Relaxed structures from a DFT study of these cases:
- Fe (Im-3m)
- pseudomorphic Fe on TiN(111), with a full layer of O in the places of the next N

They can include metastable forms and reference structures, such as a clean host or a free molecule. Learned potentials proposed many of the starting structures, and made any amorphous part.

Whole layers (FeN3O2Ti4, net moment 3.5 μB), relaxed in r2SCAN+rVV10 with the first 4 atoms held:
10
Lattice="2.5869 -1.4935 0 0 2.9871 0 0 0 31.2" pbc="T T F"
O 0 0 2
Ti 1.725 0 2.95
N 0.862 1.494 4.17
Ti 0 0 5.389
N 1.724 0.002 6.614
Ti 0.859 1.499 7.85
N 2.585 -1.491 9.063
Ti 1.722 0.005 10.206
O 0.869 1.483 11.422
Fe 2.385 -1.144 12.963

Whole layers (FeN3O2Ti4, net moment 3.5 μB), relaxed in r2SCAN+rVV10 with the first 4 atoms held:
10
Lattice="2.5869 -1.4935 0 0 2.9871 0 0 0 31.2" pbc="T T F"
O 0 0 2
Ti 1.725 0 2.95
N 0.862 1.494 4.17
Ti 0 0 5.389
N 1.724 0 6.614
Ti 0.862 1.494 7.846
N 0 0 9.059
Ti 1.724 0 10.227
O 0.862 1.494 11.347
Fe 0.864 1.485 13.26

Whole layers (FeN3O2Ti4, net moment 3.3 μB), relaxed in PBEsol with the first 4 atoms held:
10
Lattice="2.5869 -1.4935 0 0 2.9871 0 0 0 31.2" pbc="T T F"
O 0 0 2
Ti 1.725 0 2.95
N 0.862 1.494 4.17
Ti 0 0 5.389
N 1.725 0 6.602
Ti 0.862 1.494 7.823
N 0 0 9.025
Ti 1.724 0 10.19
O 0.862 1.494 11.297
Fe 0.862 1.494 13.186

Whole layers (FeN3O2Ti4, net moment 3.3 μB), relaxed in rev-vdW-DF2 with the first 4 atoms held:
10
Lattice="2.5869 -1.4935 0 0 2.9871 0 0 0 31.2" pbc="T T F"
O 0 0 2
Ti 1.725 0 2.95
N 0.862 1.494 4.17
Ti 0 0 5.389
N 1.725 0 6.619
Ti 0.862 1.494 7.852
N 0 0 9.066
Ti 1.725 0 10.245
O 0.863 1.494 11.365
Fe 0.862 1.494 13.282

Whole layers (FeN3O2Ti4, net moment 3.4 μB), relaxed in RPBE with the first 4 atoms held:
10
Lattice="2.5869 -1.4935 0 0 2.9871 0 0 0 31.2" pbc="T T F"
O 0 0 2
Ti 1.725 0 2.95
N 0.862 1.494 4.17
Ti 0 0 5.389
N 1.724 0 6.647
Ti 0.862 1.494 7.9
N 0 0 9.134
Ti 1.725 0 10.329
O 0.862 1.494 11.474
Fe 0.861 1.494 13.434

Whole layers (Fe2N3O2Ti4, net moment 6.2 μB), relaxed in r2SCAN+rVV10 with the first 4 atoms held:
11
Lattice="2.5869 -1.4935 0 0 2.9871 0 0 0 31.2" pbc="T T F"
O 0 0 2
Ti 1.725 0 2.95
N 0.862 1.494 4.17
Ti 0 0 5.389
N 1.725 0 6.614
Ti 0.862 1.493 7.847
N 0 0 9.062
Ti 1.725 0 10.234
O 0.863 1.493 11.339
Fe 0.863 1.493 13.278
Fe 1.725 0 14.91

Whole layers (Fe2N3O2Ti4, net moment 6.2 μB), relaxed in r2SCAN+rVV10 with the first 4 atoms held:
11
Lattice="2.5869 -1.4935 0 0 2.9871 0 0 0 31.2" pbc="T T F"
O 0 0 2
Ti 1.725 0 2.95
N 0.862 1.494 4.17
Ti 0 0 5.389
N 1.724 0 6.614
Ti 0.862 1.494 7.845
N 0 0 9.061
Ti 1.725 0 10.236
O 0.862 1.494 11.335
Fe 0.862 1.494 13.278
Fe 2.586 1.493 14.911

Whole layers (Fe2N3O2Ti4, net moment 5.7 μB), relaxed in PBEsol with the first 4 atoms held:
11
Lattice="2.5869 -1.4935 0 0 2.9871 0 0 0 31.2" pbc="T T F"
O 0 0 2
Ti 1.725 0 2.95
N 0.862 1.494 4.17
Ti 0 0 5.389
N 1.725 0 6.6
Ti 0.862 1.494 7.819
N 0 0 9.029
Ti 1.725 0 10.192
O 0.862 1.494 11.284
Fe 0.862 1.494 13.199
Fe 1.725 0 14.769

Whole layers (Fe2N3O2Ti4, net moment 5.7 μB), relaxed in rev-vdW-DF2 with the first 4 atoms held:
11
Lattice="2.5869 -1.4935 0 0 2.9871 0 0 0 31.2" pbc="T T F"
O 0 0 2
Ti 1.725 0 2.95
N 0.862 1.494 4.17
Ti 0 0 5.389
N 1.725 0 6.618
Ti 0.862 1.494 7.85
N 0 0 9.07
Ti 1.725 0 10.248
O 0.862 1.494 11.355
Fe 0.862 1.494 13.295
Fe 1.725 0 14.889

Whole layers (Fe2N3O2Ti4, net moment 5.8 μB), relaxed in RPBE with the first 4 atoms held:
11
Lattice="2.5869 -1.4935 0 0 2.9871 0 0 0 31.2" pbc="T T F"
O 0 0 2
Ti 1.725 0 2.95
N 0.862 1.494 4.17
Ti 0 0 5.389
N 1.725 0 6.648
Ti 0.862 1.494 7.9
N 0 0 9.138
Ti 1.725 0 10.333
O 0.862 1.494 11.47
Fe 0.863 1.494 13.452
Fe 1.725 0 15.101

Whole layers (Fe3N3O2Ti4, net moment 9.1 μB), relaxed in r2SCAN+rVV10 with the first 4 atoms held:
12
Lattice="2.5869 -1.4935 0 0 2.9871 0 0 0 31.2" pbc="T T F"
O 0 0 2
Ti 1.725 0 2.95
N 0.862 1.494 4.17
Ti 0 0 5.389
N 1.725 0 6.613
Ti 0.862 1.494 7.844
N 0 0 9.062
Ti 1.725 0 10.23
O 0.862 1.494 11.34
Fe 0.863 1.494 13.28
Fe 1.725 0 15.014
Fe 0.863 1.493 16.73

Whole layers (Fe3N3O2Ti4, net moment 9.1 μB), relaxed in r2SCAN+rVV10 with the first 4 atoms held:
12
Lattice="2.5869 -1.4935 0 0 2.9871 0 0 0 31.2" pbc="T T F"
O 0 0 2
Ti 1.725 0 2.95
N 0.862 1.494 4.17
Ti 0 0 5.389
N 1.725 0 6.613
Ti 0.863 1.493 7.844
N 0 0 9.061
Ti 1.724 0 10.23
O 0.863 1.493 11.341
Fe 0.863 1.492 13.276
Fe 1.726 -0.002 15.054
Fe 0.001 2.985 16.817

Whole layers (Fe3N3O2Ti4, net moment 9.1 μB), relaxed in r2SCAN+rVV10 with the first 4 atoms held:
12
Lattice="2.5869 -1.4935 0 0 2.9871 0 0 0 31.2" pbc="T T F"
O 0 0 2
Ti 1.725 0 2.95
N 0.862 1.494 4.17
Ti 0 0 5.389
N 1.724 0 6.614
Ti 0.862 1.493 7.843
N 0 0 9.061
Ti 1.724 0 10.232
O 0.862 1.493 11.331
Fe 0.861 1.492 13.277
Fe 2.585 1.492 15.008
Fe 0.86 1.492 16.725

Whole layers (Fe3N3O2Ti4, net moment 9.1 μB), relaxed in r2SCAN+rVV10 with the first 4 atoms held:
12
Lattice="2.5869 -1.4935 0 0 2.9871 0 0 0 31.2" pbc="T T F"
O 0 0 2
Ti 1.725 0 2.95
N 0.862 1.494 4.17
Ti 0 0 5.389
N 1.725 0 6.614
Ti 0.862 1.494 7.841
N 0 0 9.059
Ti 1.725 0 10.234
O 0.863 1.493 11.328
Fe 0.864 1.49 13.268
Fe 0.001 2.984 15.042
Fe 1.726 -0.003 16.808

Whole layers (Fe3N3O2Ti4, net moment 8.7 μB), relaxed in PBEsol with the first 4 atoms held:
12
Lattice="2.5869 -1.4935 0 0 2.9871 0 0 0 31.2" pbc="T T F"
O 0 0 2
Ti 1.725 0 2.95
N 0.862 1.494 4.17
Ti 0 0 5.389
N 1.725 0 6.601
Ti 0.862 1.494 7.817
N 0 0 9.025
Ti 1.724 0 10.192
O 0.862 1.494 11.281
Fe 0.863 1.494 13.186
Fe 0 0 14.929
Fe 1.725 0 16.611

Whole layers (Fe3N3O2Ti4, net moment 8.7 μB), relaxed in rev-vdW-DF2 with the first 4 atoms held:
12
Lattice="2.5869 -1.4935 0 0 2.9871 0 0 0 31.2" pbc="T T F"
O 0 0 2
Ti 1.725 0 2.95
N 0.862 1.494 4.17
Ti 0 0 5.389
N 1.725 0 6.618
Ti 0.862 1.494 7.846
N 0 0 9.066
Ti 1.725 0 10.247
O 0.862 1.494 11.349
Fe 0.862 1.494 13.281
Fe 0 0 15.052
Fe 1.725 0 16.767

Whole layers (Fe3N3O2Ti4, net moment 8.9 μB), relaxed in RPBE with the first 4 atoms held:
12
Lattice="2.5869 -1.4935 0 0 2.9871 0 0 0 31.2" pbc="T T F"
O 0 0 2
Ti 1.725 0 2.95
N 0.862 1.494 4.17
Ti 0 0 5.389
N 1.725 0 6.647
Ti 0.862 1.494 7.896
N 0 0 9.135
Ti 1.725 0 10.332
O 0.862 1.494 11.462
Fe 0.862 1.494 13.444
Fe 0 0 15.284
Fe 1.725 0 17.074
